Relaxed structures from a DFT study of an O vacancy near the interface of La-doped HfO2/SiO2 on Si(001)

They can include metastable forms and reference structures, such as a clean host or a free molecule. Learned potentials proposed many of the starting structures, and made any amorphous part.

A reaction's end (H5Hf29La4O127Si122, charge +1), relaxed in HSE06:
287
Lattice="10.8885 0 0 0 10.8885 0 -0.2157 0.2866 38.3443" pbc="T T T"
Si 7.369 1.463 0.152
Si 6.414 6.562 0.345
Si 3.56 9.446 0.315
Si 9.267 3.924 0.484
Si 1.654 6.986 0.496
Si 9.96 10.007 0.522
Si 0.693 0.925 0.638
Si 4.307 4.303 0.568
Si 5.554 2.589 1.53
Si 5.316 8.291 1.543
Si 8.023 5.479 1.706
Si -0.005 8.182 1.681
Si 8.254 0.056 1.807
Si 2.51 10.9 1.798
Si 10.756 2.742 1.85
Si 2.779 5.493 1.89
Si 4.039 1.395 2.96
Si 9.437 6.855 3.004
Si 6.723 9.574 2.973
Si 6.739 4.035 3.056
Si 1.308 4.12 3.105
Si 4.08 6.961 3.133
Si 1.256 9.514 3.189
Si 9.433 1.453 3.267
Si 5.36 0.036 4.367
Si 2.695 2.745 4.402
Si 5.402 5.48 4.402
Si 10.796 5.502 4.405
Si 8.077 8.214 4.371
Si 8.049 2.796 4.546
Si 2.66 8.211 4.518
Si 10.811 10.921 4.517
Si 1.326 1.404 5.81
Si 6.672 1.391 5.811
Si 4.006 4.146 5.766
Si 9.457 4.168 5.819
Si 1.263 6.837 5.809
Si 6.76 6.838 5.774
Si 4.027 9.601 5.807
Si 9.411 9.558 5.795
Si 10.819 2.782 7.141
Si 2.634 5.476 7.143
Si 5.38 8.207 7.13
Si 8.063 10.924 7.145
Si 5.332 2.784 7.154
Si 8.105 5.516 7.182
Si 10.793 8.221 7.151
Si 2.669 10.941 7.183
Si 3.987 1.438 8.542
Si 9.428 1.415 8.486
Si 1.276 4.135 8.514
Si 6.714 4.138 8.508
Si 3.998 6.854 8.489
Si 9.451 6.885 8.537
Si 1.275 9.577 8.519
Si 6.716 9.576 8.511
Si 5.378 0.079 9.86
Si 10.811 0.092 9.854
Si 8.045 2.747 9.864
Si 2.6 2.776 9.89
Si 5.351 5.504 9.865
Si 10.821 5.516 9.862
Si 2.638 8.198 9.87
Si 8.073 8.238 9.879
Si 9.439 4.125 11.148
Si 3.975 4.133 11.211
Si 6.712 6.87 11.23
Si 4.009 9.607 11.177
Si 9.425 9.647 11.192
Si 1.246 1.44 11.283
Si 6.676 1.426 11.301
Si 1.291 6.837 11.268
Si 8.075 5.429 12.505
Si 10.79 8.287 12.506
Si 5.234 2.78 12.65
Si 10.734 2.841 12.609
Si 2.649 5.424 12.636
Si 5.356 8.28 12.555
Si 2.68 10.952 12.563
Si 8.103 10.979 12.626
Si 9.448 6.843 13.764
Si 6.664 4.153 13.914
Si 4.014 6.886 13.883
Si 1.27 9.642 13.871
Si 9.386 1.52 14.025
Si 6.723 9.619 13.964
Si 3.867 1.424 14.11
Si 1.262 4.066 14.063
Si 0.284 0.479 15.101
Si 0.192 5.855 15.124
Si 7.887 7.921 15.104
Si 2.438 8.054 15.142
Si 5.599 5.79 15.207
Si 5.572 0.303 15.305
Si 7.714 2.626 15.35
Si 1.945 2.194 15.427
O 1.308 6.959 15.594
O 6.762 6.875 15.679
O 6.653 1.443 15.786
H 5.002 5.218 16.442
O 8.793 8.4 16.393
H 10.775 10.867 16.434
O 10.404 5.43 16.55
O 3.119 8.595 16.535
O 8.112 3.434 16.727
O 4.99 10.484 16.671
O 1.97 2.397 17.109
Si 3.716 9.816 17.384
O 2.564 10.877 17.679
Si 8.868 8.325 17.977
Si 10.46 5.622 18.122
Si 8.053 3.987 18.235
Si 1.838 1.285 18.307
O 7.177 5.342 18.448
O 9.43 9.72 18.514
O 0.295 0.856 18.624
O 9.839 7.101 18.566
O 7.419 8.002 18.61
O 9.551 4.423 18.718
O 1.062 5.6 18.748
O 4.168 9.264 18.852
O 5.127 6.78 19.092
O 7.394 2.851 19.156
Si 6.738 6.67 19.248
Si 10.262 10.726 19.472
O 2.48 1.672 19.751
Si 4.198 7.917 19.761
O 5.615 1.034 20.003
O 2.727 7.273 20.018
Si 1.98 5.83 20.051
O 3.148 4.724 20.154
O 0.292 9.666 20.346
Si 6.453 2.348 20.358
O 9.303 0.643 20.453
O 5.487 3.64 20.762
O 7.161 6.702 20.828
O 5.041 8.521 21.024
O 2.772 9.848 21.224
Hf 4.652 10.633 21.177
O 0.484 3.145 21.335
O 0.961 5.741 21.34
La 9.814 7.474 21.338
Si 4.156 4.362 21.366
O 9.391 5.073 21.601
O 8.384 9.253 21.618
Hf 2.049 2.007 21.675
O 7.369 2.183 21.691
Si 1.251 9.84 21.679
Si -0.034 4.508 21.959
Hf 8.275 0.356 22.114
O 4.772 5.625 22.173
Hf 6.742 8.359 22.314
O 0.962 0.418 22.353
O 3.874 1.078 22.382
O 3.279 3.51 22.408
O 6.249 10.492 22.45
La 7.199 4.731 22.489
O 0.658 8.724 22.662
O 9.495 0.597 23.586
O -0.002 4.42 23.572
H 10.374 5.996 23.716
O 10.118 6.948 23.669
O 5.161 8.278 23.738
O 2.474 7.085 23.842
O 5.598 3.125 23.942
Hf 4.288 6.569 23.911
O 1.914 2.069 24.022
Hf 3.943 1.997 24.222
O 7.472 9.014 24.277
Hf 0.376 0.845 24.486
O 6.529 5.639 24.551
Hf 0.837 7.998 24.689
Hf 8.344 7.251 24.829
O 4.203 11.02 25.027
O 1.291 10.036 25.066
Hf 5.832 9.805 25.189
Hf -0.144 4.301 25.591
O 8.999 5.428 25.622
O 0.724 6.111 25.572
O 10.369 2.237 25.678
Hf 6.032 3.922 25.761
O 4.206 5.804 25.773
O 9.825 8.416 25.837
O 4.319 2.769 26.209
O 7.612 2.928 26.318
O 2.149 8.004 26.384
O 4.753 8.679 26.432
Hf 2.812 9.937 26.581
O 6.764 10.766 26.655
O 1.548 4.06 26.801
Hf 2.34 5.979 26.786
O 7.454 7.512 26.782
O 1.9 0.887 26.982
Hf 5.444 6.931 27.307
Hf 9.136 2.042 27.4
O 6.422 5.156 27.362
O 9.765 10.977 27.519
O 9.891 4.13 27.569
Hf 8.423 5.599 27.621
Hf 9.051 8.931 27.733
Hf 3.361 1.983 27.879
O 4.192 10.88 27.922
O 3.87 5.986 28.219
O 9.453 7.052 28.421
O 1.857 9.589 28.425
Hf 6.234 0.319 28.537
O 1.19 6.11 28.466
O -0.124 2.181 28.748
Hf 0.762 4.057 28.846
O 7.683 1.827 28.915
Hf 0.498 0.26 28.969
O 7.557 9.615 29.024
O 5.129 2.09 29.098
O 2.596 3.36 29.13
O 5.812 7.296 29.221
O 10.424 9.283 29.292
O 8.098 4.8 29.492
O 2.41 0.915 29.632
Hf 1.111 7.829 29.593
O 3.183 7.962 29.827
Hf 3.315 10.001 30.017
O 5.343 10.166 30.122
Hf 6.796 3.334 30.177
Hf 4.16 6.166 30.194
O 5.19 4.437 30.498
Hf 6.578 8.594 30.605
O 0.017 4.638 30.687
O 8.214 7.569 30.837
O 2.353 5.545 30.886
O -0.02 0.526 31.024
Hf 9.189 5.861 30.995
O -0.115 7.197 30.978
La 3.67 2.326 31.195
O 1.528 9.246 31.173
O 6.185 2.014 31.653
O 1.234 2.847 31.7
O 5.195 7.388 31.691
La 9.861 9.1 31.826
O 7.942 4.196 31.879
Si 1.436 4.583 31.867
O 3.429 10.83 31.887
Si 0.114 1.72 32.108
O 9.502 2.258 32.253
O 7.358 9.547 32.435
O 2.955 4.128 32.714
O 9.314 6.442 32.973
Si 8.579 3.291 33.078
Hf 2.343 9.642 33.075
O 0.73 5.21 33.167
Si 6.119 1.913 33.281
Si 4.711 7.38 33.264
O 3.187 7.889 33.304
O 0.574 1.229 33.603
O 4.937 2.988 33.65
O 5.846 0.393 33.748
O 4.846 5.807 33.694
O 0.322 9.662 33.821
Si 6.569 9.804 33.847
O 7.485 2.461 33.917
Si 4.065 4.381 33.857
Si 10.222 5.53 33.922
O 5.599 8.499 34.037
O 9.445 4.117 34.134
O 3.094 10.599 34.634
Si 0.076 11.021 34.73
O 9.461 0.477 35.217
O 7.442 9.848 35.216
O 3.457 4.403 35.323
O 10.544 6.129 35.367
Si 2.644 0.362 36.018
O 2.788 1.977 36.016
O 1.021 10.97 36.036
Si 8.293 10.788 36.234
O 1.054 4.061 36.301
Si 2.585 3.534 36.363
Si 0.156 5.359 36.698
O 7.302 0.95 37.019
O 3.468 10.598 37.259
H 6.818 7.37 37.443
O 9.097 9.948 37.366
O 9.765 4.889 37.537
O 0.985 6.45 37.519
H 0.825 1.749 37.655
O 3.164 3.836 37.815
O 8.031 3.09 38.217
O 5.084 5.709 38.233
O 2.419 8.445 38.264
